Relaxed structures from a DFT study of N in place of O at the 180° domain wall on (010) in polar orthorhombic (Pca21) HfO2

They can include metastable forms and reference structures, such as a clean host or a free molecule. Learned potentials proposed many of the starting structures, and made any amorphous part.

The defect with the wall at one place (Hf56NO111, charge -1), relaxed in r2SCAN+rVV10:
168
Lattice="5.013 5.2835 0 -5.013 5.2835 0 0.0002 0.0002 35.412" pbc="T T T"
O -1.272 1.382 0.229
O -3.779 6.542 0.228
O 1.234 6.542 0.228
O -1.272 6.666 0.228
Hf 0.018 2.822 1.163
Hf -2.488 5.103 1.163
Hf 2.524 5.103 1.163
Hf 0.018 8.105 1.163
O -3.136 3.322 2.148
O 1.877 3.322 2.148
O -0.63 4.603 2.148
O -0.63 9.887 2.148
O -0.617 1.962 2.909
O -3.123 5.963 2.909
O 1.89 5.963 2.909
O -0.617 7.246 2.909
Hf 0.044 0.176 3.873
Hf 0.044 5.46 3.873
Hf -2.462 7.749 3.873
Hf 2.551 7.749 3.873
O -1.214 3.874 4.853
O -3.72 4.053 4.853
O 1.293 4.053 4.853
O -1.214 9.157 4.853
O 1.294 1.411 5.258
O -1.212 6.515 5.258
O 3.801 6.515 5.258
O 1.294 6.695 5.258
Hf 0.043 2.818 6.232
Hf -2.464 5.109 6.233
Hf 2.549 5.109 6.233
Hf 0.043 8.102 6.233
O -3.126 3.324 7.202
O 1.887 3.323 7.202
O -0.619 4.604 7.202
O -0.619 9.888 7.202
O -0.632 1.964 7.963
O -3.139 5.965 7.963
O 1.875 5.965 7.963
O -0.632 7.247 7.963
Hf 0.014 0.183 8.943
Hf 0.014 5.466 8.943
Hf -2.492 7.746 8.943
Hf 2.521 7.746 8.943
O 1.23 3.903 9.882
O -1.276 4.026 9.882
O 3.737 4.026 9.882
O 1.23 9.187 9.882
O 1.26 1.38 10.32
O -1.246 6.55 10.319
O 3.767 6.55 10.32
O 1.26 6.664 10.319
Hf -0.026 2.825 11.282
Hf -2.533 5.105 11.282
Hf 2.48 5.105 11.282
Hf -0.026 8.109 11.281
O -1.885 3.323 12.241
O 3.129 3.323 12.241
O 0.622 4.608 12.241
O 0.622 9.891 12.241
O 0.617 1.96 12.999
O -1.888 5.972 12.997
O 3.124 5.971 12.998
O 0.619 7.243 12.997
Hf -0.049 0.175 13.992
Hf -0.049 5.461 13.99
Hf -2.555 7.756 13.992
Hf 2.457 7.756 13.992
O 1.198 3.87 14.953
O -1.309 4.065 14.95
O 3.704 4.064 14.953
O 1.198 9.15 14.952
O -1.29 1.421 15.346
O -3.796 6.51 15.344
O 1.217 6.51 15.345
O -1.289 6.707 15.342
Hf -0.048 2.819 16.354
Hf -2.551 5.115 16.356
Hf 2.459 5.115 16.358
Hf -0.045 8.098 16.361
O -1.866 3.34 17.321
O 3.149 3.343 17.323
O 0.642 4.592 17.325
O 0.644 9.876 17.319
O 0.651 1.944 18.03
O -1.843 5.998 18.026
O 3.16 5.991 18.039
O 0.66 7.227 18.04
Hf -0.042 0.167 19.056
Hf -0.04 5.452 19.068
Hf -2.549 7.758 19.06
Hf 2.477 7.764 19.069
O 1.213 3.867 20.024
O -1.323 4.087 20.004
O 3.716 4.058 20.017
O 1.2 9.139 20.016
O -1.281 1.41 20.418
O -3.782 6.488 20.368
O 1.228 6.512 20.41
O -1.283 6.709 20.408
Hf -2.556 5.122 21.423
Hf 2.47 5.106 21.416
Hf -0.027 8.094 21.425
Hf -0.029 2.797 21.468
O -1.884 3.333 22.372
O 0.651 4.622 22.378
O -1.832 8.628 22.391
O 0.656 9.843 22.385
N 0.657 1.933 23.136
O -1.793 5.962 23.112
O 3.119 5.951 23.148
O 0.675 7.236 23.131
Hf -0.009 0.218 24.09
Hf 0.003 5.462 24.118
Hf -2.575 7.723 24.069
Hf 2.511 7.751 24.11
O 1.255 3.894 25.118
O -1.25 4.042 25.098
O 3.757 4.054 25.137
O 1.262 9.159 25.101
O -1.278 1.409 25.519
O 1.241 6.526 25.503
O -1.27 6.67 25.5
O -3.776 6.51 25.569
Hf -0.027 8.103 26.438
Hf -0.002 2.808 26.457
Hf -2.514 5.103 26.461
Hf 2.501 5.106 26.455
O -1.827 3.335 27.479
O -4.335 4.57 27.488
O 0.67 4.579 27.48
O -1.837 8.62 27.49
O 0.647 1.952 28.215
O -1.856 5.971 28.208
O 3.163 5.97 28.207
O 0.652 7.228 28.195
Hf -0.03 0.169 29.162
Hf -0.031 5.457 29.159
Hf -2.539 7.749 29.167
Hf 2.472 7.748 29.157
O 1.233 3.866 30.177
O -1.274 4.056 30.174
O 3.74 4.056 30.179
O 1.233 9.146 30.178
O -1.297 1.415 30.572
O -3.802 6.504 30.575
O 1.211 6.506 30.568
O -1.295 6.698 30.573
Hf -0.037 2.813 31.525
Hf -2.541 5.107 31.526
Hf 2.47 5.11 31.526
Hf -0.036 8.097 31.527
O -1.877 3.325 32.524
O 3.135 3.326 32.524
O 0.628 4.598 32.523
O 0.63 9.88 32.525
O 0.628 1.963 33.282
O -1.878 5.96 33.282
O 3.135 5.96 33.282
O 0.63 7.245 33.282
Hf -0.02 0.18 34.236
Hf -0.02 5.463 34.236
Hf -2.527 7.743 34.236
Hf 2.487 7.743 34.236
O -1.242 3.906 35.203
O -3.748 4.018 35.203
O 1.265 4.018 35.203
O -1.242 9.189 35.203

The defect with the wall at one place (Hf56NO111, charge -1), relaxed in r2SCAN+rVV10:
168
Lattice="5.013 5.2835 0 -5.013 5.2835 0 0.0002 0.0002 35.412" pbc="T T T"
O -1.199 1.379 0.211
O -3.705 6.549 0.211
O 1.308 6.549 0.211
O -1.199 6.663 0.211
Hf 0.088 2.824 1.174
Hf -2.419 5.104 1.174
Hf 2.594 5.104 1.173
Hf 0.088 8.108 1.173
O -3.067 3.322 2.132
O 1.946 3.322 2.132
O -0.561 4.607 2.132
O -0.56 9.89 2.132
O -0.556 1.959 2.89
O -3.063 5.97 2.89
O 1.95 5.971 2.889
O -0.557 7.242 2.889
Hf 0.11 0.174 3.884
Hf 0.11 5.46 3.882
Hf -2.396 7.754 3.883
Hf 2.616 7.755 3.883
O -1.137 3.869 4.845
O -3.643 4.063 4.845
O 1.37 4.064 4.842
O -1.136 9.149 4.843
O -1.156 1.225 5.235
O -1.155 6.508 5.236
O -3.662 6.704 5.237
O 1.35 6.706 5.233
Hf 0.109 2.818 6.246
Hf -2.398 5.114 6.25
Hf 2.612 5.114 6.247
Hf 0.106 8.097 6.253
O -3.089 3.342 7.214
O 1.927 3.339 7.212
O -0.581 4.591 7.217
O -0.583 9.875 7.211
O -0.591 1.942 7.921
O -3.099 5.99 7.931
O 1.903 5.998 7.917
O -0.599 7.225 7.931
Hf 0.103 0.166 8.947
Hf 0.101 5.451 8.96
Hf -2.416 7.763 8.961
Hf 2.61 7.757 8.952
O -1.152 3.866 9.916
O -3.655 4.057 9.909
O 1.384 4.086 9.895
O -1.138 9.138 9.908
O -1.166 6.511 10.302
O 3.843 6.487 10.259
O -3.67 6.693 10.31
O 1.344 6.709 10.3
Hf -2.409 5.105 11.308
Hf 2.617 5.121 11.314
Hf 0.088 8.093 11.318
Hf 0.09 2.796 11.361
O -3.12 3.344 12.284
O 1.945 3.333 12.265
O -0.589 4.621 12.271
O -0.595 9.842 12.276
N -0.596 1.932 13.028
O -3.057 5.95 13.04
O 1.855 5.962 13.004
O -0.613 7.235 13.024
Hf 0.07 0.217 13.983
Hf 0.059 5.46 14.01
Hf 2.636 7.721 13.961
Hf -2.45 7.751 14.002
O -1.193 3.892 15.01
O 1.312 4.042 14.99
O -3.695 4.054 15.029
O -1.2 9.157 14.994
O -1.179 6.524 15.394
O -3.673 6.692 15.41
O 1.332 6.669 15.393
O 3.838 6.508 15.46
Hf 0.064 2.807 16.35
Hf -2.439 5.106 16.347
Hf 0.089 8.102 16.33
Hf 2.576 5.102 16.354
O -3.114 3.336 17.382
O 1.888 3.334 17.372
O -0.609 4.578 17.372
O -0.617 9.853 17.381
O -0.585 1.95 18.107
O -3.101 5.97 18.099
O 1.918 5.97 18.1
O -0.59 7.227 18.086
Hf -2.41 7.747 19.049
Hf 0.092 0.168 19.054
Hf 0.093 5.456 19.051
Hf 2.601 7.748 19.06
O -1.17 3.865 20.07
O -3.677 4.056 20.071
O 1.337 4.055 20.067
O -1.171 9.145 20.07
O -1.148 1.22 20.467
O -1.148 6.505 20.46
O -3.653 6.698 20.464
O 1.357 6.697 20.465
Hf 0.1 2.812 21.417
Hf -2.408 5.109 21.419
Hf 2.604 5.106 21.419
Hf 0.098 8.096 21.419
O -3.073 3.325 22.416
O 1.94 3.324 22.416
O -0.565 4.597 22.415
O -0.567 9.879 22.416
O -0.565 1.962 23.174
O -3.072 5.959 23.175
O 1.941 5.959 23.174
O -0.567 7.245 23.174
Hf 0.082 0.179 24.128
Hf 0.083 5.463 24.128
Hf -2.424 7.742 24.129
Hf 2.589 7.742 24.128
O 1.304 3.905 25.095
O -1.202 4.017 25.094
O 3.811 4.017 25.095
O 1.304 9.188 25.095
O -1.172 1.258 25.533
O -1.172 6.541 25.533
O -3.679 6.665 25.533
O 1.334 6.665 25.532
Hf 0.044 2.821 26.468
Hf -2.462 5.102 26.468
Hf 2.551 5.102 26.468
Hf 0.044 8.105 26.467
O -1.815 3.321 27.451
O -4.321 4.603 27.451
O 0.691 4.603 27.451
O -1.815 8.605 27.451
O 0.679 1.962 28.213
O -1.828 5.962 28.213
O 3.185 5.962 28.213
O 0.679 7.245 28.213
Hf 0.018 0.176 29.177
Hf 0.018 5.46 29.177
Hf -2.489 7.749 29.178
Hf 2.525 7.749 29.178
O 1.276 3.873 30.157
O -1.23 4.052 30.157
O 3.783 4.052 30.157
O 1.276 9.157 30.157
O -1.232 1.411 30.562
O -3.738 6.515 30.562
O 1.275 6.515 30.562
O -1.232 6.694 30.562
Hf 0.019 2.818 31.537
Hf -2.487 5.108 31.537
Hf 2.526 5.108 31.537
Hf 0.019 8.101 31.537
O -1.825 3.323 32.505
O -4.332 4.604 32.505
O 0.681 4.604 32.505
O -1.825 8.606 32.505
O 0.694 1.963 33.267
O -1.813 5.964 33.267
O 3.2 5.964 33.267
O 0.694 7.247 33.267
Hf 0.047 0.182 34.247
Hf 0.047 5.465 34.247
Hf -2.459 7.746 34.247
Hf 2.554 7.746 34.247
O -1.169 3.903 35.186
O -3.675 4.025 35.185
O 1.338 4.025 35.186
O -1.169 9.186 35.185

The defect with the wall at one place (Hf56NO111, charge -1), relaxed in r2SCAN+rVV10:
168
Lattice="5.013 5.2835 0 -5.013 5.2835 0 0.0002 0.0002 35.412" pbc="T T T"
O -1.268 1.381 0.221
O -3.775 6.545 0.221
O 1.238 6.545 0.221
O -1.268 6.665 0.221
Hf 0.02 2.824 1.169
Hf -2.487 5.103 1.17
Hf 2.526 5.103 1.17
Hf 0.02 8.107 1.17
O -3.133 3.321 2.14
O 1.88 3.321 2.14
O -0.627 4.606 2.14
O -0.627 9.89 2.14
O -0.62 1.962 2.901
O -3.126 5.966 2.901
O 1.887 5.966 2.902
O -0.619 7.245 2.901
Hf 0.042 0.177 3.88
Hf 0.042 5.46 3.88
Hf -2.464 7.751 3.88
Hf 2.549 7.752 3.88
O -1.21 3.874 4.845
O -3.717 4.055 4.845
O 1.296 4.055 4.845
O -1.211 9.158 4.845
O 1.288 1.412 5.25
O -1.218 6.517 5.25
O 1.288 6.696 5.25
O 3.795 6.517 5.25
Hf 0.042 2.82 6.239
Hf -2.464 5.109 6.239
Hf 2.549 5.109 6.239
Hf 0.042 8.104 6.239
O -3.126 3.322 7.194
O 1.887 3.323 7.195
O -0.619 4.608 7.194
O -0.619 9.891 7.194
O -0.638 1.963 7.956
O -3.144 5.968 7.956
O 1.869 5.968 7.955
O -0.637 7.247 7.954
Hf 0.01 5.467 8.948
Hf -2.495 7.749 8.95
Hf 2.516 7.748 8.949
Hf 0.011 0.182 8.95
O 1.225 3.904 9.876
O -1.283 4.03 9.873
O 3.731 4.029 9.875
O 1.224 9.184 9.875
O 1.255 1.38 10.312
O -1.251 6.553 10.311
O 3.761 6.553 10.314
O 1.254 6.662 10.313
Hf -0.031 2.828 11.286
Hf -2.534 5.106 11.287
Hf 2.476 5.106 11.289
Hf -0.028 8.107 11.292
O -1.89 3.321 12.232
O 3.125 3.324 12.234
O 0.618 4.611 12.236
O 0.62 9.894 12.231
O 0.616 1.962 12.989
O -1.878 5.981 12.984
O 3.125 5.973 12.997
O 0.625 7.244 12.997
Hf -0.048 0.172 13.991
Hf -0.046 5.456 14.003
Hf -2.555 7.754 13.996
Hf 2.471 7.76 14.004
O 3.715 4.049 14.944
O -1.323 4.078 14.932
O 1.198 9.148 14.944
O 1.212 3.876 14.952
O -3.784 6.494 15.308
O 1.225 6.518 15.349
O -1.286 6.703 15.348
O -1.284 1.404 15.357
Hf 2.47 5.105 16.347
Hf -0.03 2.797 16.4
Hf -2.556 5.121 16.353
Hf -0.028 8.095 16.357
O -1.888 3.332 17.302
O 0.647 4.624 17.308
O -1.836 8.627 17.321
O 0.652 9.845 17.315
O -1.799 5.96 18.047
N 0.653 1.937 18.071
O 3.115 5.949 18.081
O 0.669 7.238 18.066
Hf -0.01 0.218 19.022
Hf 0.002 5.462 19.049
Hf -2.576 7.722 19.001
Hf 2.51 7.751 19.042
O 1.254 3.894 20.05
O -1.25 4.041 20.03
O 1.261 9.159 20.034
O 3.756 4.054 20.069
O 1.241 6.526 20.434
O -1.27 6.67 20.433
O -1.278 1.409 20.45
O -3.775 6.51 20.501
Hf -0.002 2.807 21.389
Hf -2.513 5.103 21.393
Hf 2.502 5.106 21.387
Hf -0.026 8.102 21.37
O -1.823 3.337 22.413
O -4.331 4.568 22.422
O 0.674 4.577 22.414
O -1.833 8.622 22.424
O 0.649 1.95 23.145
O -1.854 5.971 23.138
O 3.165 5.971 23.137
O 0.654 7.227 23.125
Hf -0.031 0.168 24.093
Hf -0.032 5.455 24.09
Hf 2.471 7.749 24.088
Hf -2.54 7.75 24.099
O 1.234 3.86 25.117
O -1.273 4.062 25.114
O 3.74 4.062 25.118
O 1.234 9.14 25.117
O -1.298 1.424 25.5
O -3.802 6.495 25.503
O 1.211 6.497 25.496
O -1.295 6.707 25.501
Hf -0.033 2.808 26.46
Hf -2.537 5.111 26.462
Hf 2.475 5.114 26.462
Hf -0.031 8.092 26.463
O -1.844 3.343 27.483
O 3.168 3.344 27.483
O 0.661 4.579 27.482
O 0.663 9.862 27.483
O 0.65 1.944 28.194
O -1.855 5.979 28.194
O 3.158 5.979 28.194
O 0.652 7.226 28.193
Hf -0.039 0.171 29.168
Hf -0.039 5.454 29.168
Hf -2.546 7.753 29.168
Hf 2.468 7.753 29.169
O 1.22 3.864 30.171
O -1.286 4.06 30.171
O 3.727 4.06 30.171
O 1.221 9.147 30.172
O -1.298 1.418 30.564
O -3.805 6.506 30.563
O 1.208 6.506 30.563
O -1.298 6.701 30.563
Hf -0.043 2.815 31.534
Hf -2.549 5.11 31.533
Hf 2.464 5.109 31.533
Hf -0.043 8.099 31.533
O -1.884 3.325 32.517
O 3.129 3.325 32.517
O 0.623 4.6 32.517
O 0.623 9.884 32.517
O 0.63 1.962 33.275
O -1.877 5.963 33.275
O 3.136 5.963 33.275
O 0.63 7.246 33.275
Hf -0.019 0.181 34.243
Hf -0.019 5.465 34.243
Hf -2.526 7.745 34.243
Hf 2.487 7.745 34.243
O -1.239 3.905 35.196
O -3.745 4.022 35.196
O 1.268 4.022 35.196
O -1.239 9.188 35.196

The defect with the wall at one place (Hf56NO111, charge -1), relaxed in r2SCAN+rVV10:
168
Lattice="5.013 5.2835 0 -5.013 5.2835 0 0.0002 0.0002 35.412" pbc="T T T"
O -1.264 1.38 0.221
O -3.771 6.545 0.221
O 1.242 6.545 0.221
O -1.264 6.664 0.221
Hf 0.024 2.822 1.17
Hf -2.482 5.102 1.17
Hf 2.531 5.102 1.17
Hf 0.024 8.106 1.17
O -3.13 3.321 2.143
O 1.882 3.322 2.143
O -0.624 4.603 2.143
O -0.624 9.887 2.142
O -0.614 1.959 2.9
O -3.12 5.966 2.9
O 1.893 5.966 2.9
O -0.614 7.242 2.9
Hf 0.052 0.174 3.879
Hf 0.052 5.457 3.879
Hf -2.454 7.751 3.879
Hf 2.559 7.751 3.879
O -1.2 3.866 4.853
O -3.706 4.059 4.853
O 1.307 4.059 4.853
O -1.2 9.15 4.853
O 1.298 1.418 5.246
O -1.209 6.507 5.246
O 3.804 6.507 5.246
O 1.298 6.702 5.246
Hf 0.05 2.814 6.244
Hf -2.457 5.112 6.244
Hf 2.556 5.111 6.244
Hf 0.05 8.098 6.244
O -3.143 3.337 7.221
O 1.869 3.337 7.221
O -0.637 4.588 7.221
O -0.637 9.872 7.221
O -0.646 1.94 7.936
O -3.152 5.985 7.936
O 1.861 5.985 7.937
O -0.645 7.224 7.936
Hf 0.045 0.171 8.951
Hf 0.045 5.454 8.95
Hf -2.461 7.756 8.95
Hf 2.551 7.755 8.95
O -1.198 3.863 9.909
O -3.705 4.063 9.911
O 1.307 4.063 9.91
O -1.199 9.147 9.911
O 1.289 1.418 10.301
O -1.217 6.511 10.303
O 3.796 6.511 10.305
O 1.289 6.7 10.304
Hf 0.05 2.82 11.314
Hf -2.455 5.108 11.313
Hf 2.555 5.11 11.317
Hf 0.05 8.102 11.317
O -3.12 3.32 12.26
O 1.891 3.322 12.258
O -0.61 4.609 12.255
O -0.616 9.89 12.257
O -0.64 1.961 13.019
O -3.15 5.973 13.005
O 1.872 5.97 13.019
O -0.641 7.239 13.017
Hf 0.01 0.183 14.02
Hf 0.012 5.462 14.029
Hf -2.497 7.748 14.021
Hf 2.526 7.755 14.027
O 1.235 3.907 14.945
O 3.738 4.021 14.938
O -1.299 4.052 14.922
O 1.221 9.186 14.935
O 1.256 1.367 15.353
O 3.759 6.544 15.387
O -1.25 6.563 15.386
O 1.258 6.665 15.38
Hf -2.539 5.113 16.349
Hf 2.478 5.096 16.349
Hf -0.019 2.803 16.404
Hf -0.016 8.111 16.358
O -1.919 3.316 17.278
O 3.148 3.326 17.302
O 0.616 4.648 17.285
O 0.626 9.87 17.296
N 0.606 1.969 18.109
O -1.844 5.944 18.074
O 3.082 5.936 18.103
O 0.634 7.257 18.089
Hf -0.02 0.224 19.029
Hf -2.589 7.722 19.009
Hf 2.504 7.748 19.044
Hf -0.011 5.469 19.051
O 1.246 3.906 20.049
O -1.258 4.036 20.027
O 1.255 9.166 20.03
O 3.747 4.047 20.063
O 1.236 6.532 20.438
O -1.275 6.667 20.439
O -1.286 1.403 20.46
O -3.779 6.515 20.508
Hf -0.008 2.81 21.388
Hf -2.518 5.103 21.393
Hf 2.496 5.107 21.387
Hf -0.03 8.104 21.369
O -1.83 3.337 22.412
O 0.666 4.579 22.414
O -1.84 8.623 22.423
O 0.675 9.854 22.42
O 0.64 1.953 23.147
O -1.862 5.971 23.14
O 3.156 5.97 23.14
O 0.647 7.23 23.126
Hf -0.036 0.17 24.093
Hf -0.037 5.458 24.091
Hf 2.466 7.749 24.089
Hf -2.545 7.751 24.098
O 1.23 3.861 25.116
O -1.277 4.062 25.114
O 3.736 4.063 25.118
O 1.23 9.142 25.117
O -1.302 1.425 25.501
O -3.807 6.497 25.503
O 1.206 6.499 25.497
O -1.299 6.708 25.501
Hf -0.036 2.809 26.46
Hf -2.54 5.112 26.462
Hf 2.471 5.114 26.462
Hf -0.035 8.093 26.463
O -1.847 3.344 27.482
O 3.165 3.344 27.482
O 0.658 4.58 27.481
O 0.659 9.862 27.483
O 0.648 1.945 28.194
O -1.858 5.979 28.194
O 3.155 5.979 28.194
O 0.65 7.228 28.193
Hf -0.04 0.171 29.168
Hf -0.04 5.455 29.168
Hf -2.547 7.753 29.168
Hf 2.467 7.753 29.169
O 1.22 3.864 30.171
O -1.286 4.06 30.171
O 3.727 4.06 30.171
O 1.22 9.147 30.171
O -1.299 1.418 30.564
O -3.805 6.506 30.563
O 1.208 6.506 30.563
O -1.299 6.701 30.563
Hf -0.043 2.815 31.534
Hf -2.549 5.11 31.533
Hf 2.464 5.11 31.533
Hf -0.043 8.098 31.534
O -1.882 3.325 32.517
O 3.13 3.325 32.517
O 0.624 4.599 32.517
O 0.624 9.883 32.517
O 0.632 1.962 33.275
O -1.874 5.963 33.275
O 3.139 5.963 33.275
O 0.632 7.245 33.275
Hf -0.016 0.18 34.243
Hf -0.016 5.464 34.243
Hf -2.523 7.744 34.243
Hf 2.49 7.744 34.243
O -1.235 3.904 35.196
O -3.741 4.021 35.196
O 1.272 4.021 35.196
O -1.235 9.187 35.196

The defect with the wall at one place (Hf56NO111, charge -1), relaxed in r2SCAN+rVV10:
168
Lattice="5.013 5.2835 0 -5.013 5.2835 0 0.0002 0.0002 35.412" pbc="T T T"
O -1.213 1.381 0.217
O -3.72 6.545 0.217
O 1.293 6.545 0.217
O -1.213 6.665 0.217
Hf 0.077 2.823 1.165
Hf -2.43 5.103 1.166
Hf 2.583 5.103 1.166
Hf 0.077 8.107 1.165
O -3.077 3.323 2.139
O 1.936 3.323 2.139
O -0.571 4.605 2.139
O -0.571 9.888 2.138
O -0.559 1.96 2.895
O -3.065 5.968 2.896
O 1.948 5.968 2.896
O -0.559 7.243 2.895
Hf 0.108 0.175 3.875
Hf 0.108 5.458 3.875
Hf -2.398 7.753 3.875
Hf 2.615 7.753 3.875
O -1.142 3.867 4.849
O -3.649 4.061 4.849
O 1.364 4.061 4.849
O -1.142 9.151 4.849
O -1.151 1.225 5.241
O -1.151 6.508 5.241
O -3.658 6.704 5.241
O 1.355 6.704 5.241
Hf 0.108 2.815 6.24
Hf -2.398 5.114 6.24
Hf 2.615 5.113 6.24
Hf 0.108 8.099 6.239
O -3.087 3.341 7.219
O 1.926 3.341 7.219
O -0.58 4.588 7.219
O -0.58 9.872 7.219
O -0.586 1.941 7.93
O -3.092 5.988 7.93
O 1.92 5.989 7.929
O -0.587 7.224 7.929
Hf 0.11 0.17 8.946
Hf 0.109 5.455 8.944
Hf -2.397 7.759 8.945
Hf 2.616 7.76 8.946
O -1.133 3.861 9.914
O -3.639 4.072 9.914
O 1.374 4.072 9.912
O -1.132 9.141 9.913
O -1.153 1.22 10.294
O -1.152 6.504 10.296
O -3.659 6.709 10.296
O 1.353 6.711 10.293
Hf 0.115 2.818 11.313
Hf -2.393 5.115 11.316
Hf 2.619 5.115 11.314
Hf 0.112 8.097 11.319
O -3.083 3.341 12.28
O 1.932 3.338 12.278
O -0.576 4.591 12.283
O -0.577 9.876 12.277
O -0.587 1.941 12.987
O -3.097 5.992 12.995
O 1.908 5.998 12.983
O -0.596 7.224 12.996
Hf 0.108 0.168 14.014
Hf 0.106 5.451 14.026
Hf -2.412 7.762 14.026
Hf 2.615 7.757 14.018
O -1.146 3.87 14.977
O -3.649 4.053 14.967
O 1.388 4.08 14.957
O -1.133 9.144 14.965
O 3.851 6.496 15.332
O -1.159 6.518 15.369
O -3.663 6.686 15.379
O 1.352 6.701 15.368
Hf 0.101 2.8 16.427
Hf -2.397 5.101 16.369
Hf 2.629 5.115 16.372
Hf 0.1 8.099 16.378
O -3.085 3.328 17.325
O 1.982 3.318 17.309
O -0.553 4.638 17.312
O -0.556 9.862 17.313
N -0.565 1.956 18.12
O -3.03 5.936 18.12
O 1.89 5.947 18.085
O -0.582 7.251 18.104
Hf 0.069 0.23 19.044
Hf 2.621 7.711 19.03
Hf 0.058 5.471 19.073
Hf -2.451 7.744 19.066
O 1.295 3.905 20.026
O -1.205 4.036 20.046
O 3.798 4.019 20.015
O 1.318 9.172 20.054
O 3.822 6.533 20.54
O -1.192 6.559 20.466
O 1.317 6.632 20.462
O -3.685 6.657 20.483
Hf 0.026 2.816 21.385
Hf -2.482 5.095 21.389
Hf 2.542 5.093 21.398
Hf 0.048 8.106 21.37
O -1.815 3.326 22.406
O -4.327 4.593 22.403
O 0.686 4.589 22.398
O -1.813 8.606 22.392
O 0.669 7.243 23.144
O 0.662 1.961 23.153
O 3.16 5.948 23.175
O -1.842 5.959 23.154
Hf -0.002 0.174 24.098
Hf 0 5.46 24.092
Hf -2.506 7.746 24.091
Hf 2.505 7.744 24.097
O 1.27 3.867 25.109
O -1.236 4.057 25.111
O 3.776 4.053 25.111
O 1.269 9.149 25.111
O -1.258 1.42 25.509
O -3.764 6.503 25.502
O 1.246 6.504 25.503
O -1.258 6.704 25.502
Hf 0.008 2.812 26.459
Hf -2.499 5.113 26.459
Hf 2.514 5.112 26.459
Hf 0.006 8.094 26.46
O -1.806 3.344 27.479
O -4.314 4.581 27.477
O 0.7 4.581 27.477
O -1.808 8.627 27.478
O 0.69 1.947 28.193
O -1.816 5.978 28.192
O 3.195 5.977 28.194
O 0.69 7.23 28.194
Hf 0.004 0.172 29.165
Hf 0.005 5.456 29.166
Hf -2.502 7.752 29.166
Hf 2.511 7.752 29.166
O 1.266 3.866 30.168
O -1.241 4.06 30.168
O 3.772 4.059 30.168
O 1.266 9.149 30.168
O -1.253 1.418 30.561
O -3.759 6.507 30.561
O 1.254 6.507 30.561
O -1.253 6.701 30.561
Hf 0.004 2.815 31.53
Hf -2.502 5.11 31.53
Hf 2.511 5.11 31.53
Hf 0.004 8.099 31.53
O -1.835 3.326 32.514
O -4.341 4.6 32.514
O 0.672 4.6 32.514
O -1.835 8.609 32.514
O 0.681 1.963 33.271
O -1.825 5.963 33.271
O 3.188 5.963 33.271
O 0.681 7.246 33.271
Hf 0.034 0.182 34.24
Hf 0.034 5.465 34.24
Hf -2.472 7.745 34.24
Hf 2.541 7.745 34.24
O -1.183 3.904 35.192
O -3.69 4.022 35.192
O 1.323 4.022 35.192
O -1.183 9.188 35.192
